Computed properties of La3LuCo2Sn5 (Cm)

La3LuCo2Sn5 was built from Y4Co2Sn5 (C2/m; itself a constructed crystal) by replacing Y by Lu, then replacing 75% of the Lu by La in an ordered pattern.

The geometry is from r2SCAN (500 eV cutoff) under symmetry constraints. Values from the hybrid HSE06 and PBEsol follow a separate relaxation.

Computing times, on virtual CPUs of a shared AMD EPYC server
Method | k-points | One run
r2SCAN | 7×7×7 | 4.9 min on 2 CPUs
PBEsol | 7×7×7 | 96 s on 4 CPUs
r2SCAN (second run) | 7×7×7 | 3.4 min on 2 CPUs
HSE06 | 7×7×7 | 3 min on 16 CPUs
HSEsol | 7×7×7 | 3.4 min on 16 CPUs
One run is the wall time to compute the 11-atom cell from scratch, at fixed geometry with those k-points, plus any analysis of its bands, orbitals and charges, which differs between methods.

The properties listed below are for a state with no moment on Co. HSE06 tends to make a metal's bands too wide and its moments too large, so a GGA is often nearer to measurement. The density of states is a broadened average over interpolated bands, and can be 20% or more from the value at the Fermi level itself.

The crystal is monoclinic (Cm). Its primitive cell in POSCAR format:
La3LuCo2Sn5
1.0
0 0 -4.5286
-4.6315 -5.4111 2.2643
-6.6591 5.3978 2.2643
Co La Lu Sn
2 3 1 5
Direct
0.7715 0.6811 0.8619
0.2279 0.3131 0.1426
0.9355 0.5911 0.2798
0.6679 0.0533 0.2826
0.3315 0.9485 0.7144
0.0739 0.4252 0.7227
0.9987 0.0035 0.9938
0.6482 0.3286 0.9678
0.3426 0.6652 0.0201
0.6246 0.6879 0.5613
0.3778 0.3026 0.453

Formation energy (eV/atom): r2SCAN gives −0.572, HSE06 gives −0.546, PBEsol gives −0.616
Volume per atom (Å³): r2SCAN gives 25.13, HSE06 gives 25.02, PBEsol gives 24.24
Density of states within 0.4 eV of E_F (states/eV per atom): r2SCAN gives 0.70, HSE06 gives 0.47, PBEsol gives 0.78

It has no band gap in r2SCAN, and the states at the Fermi level are mainly Co d and La d. It has none in HSE06 or HSEsol either.

At 0 K, the machine-learned potential PET-OMat-S finds no imaginary vibration in a supercell of 22 atoms. Its r2SCAN energy of mixing from Lu4Co2Sn5 and La4Co2Sn5 in the C2/m structure is +23 meV/atom.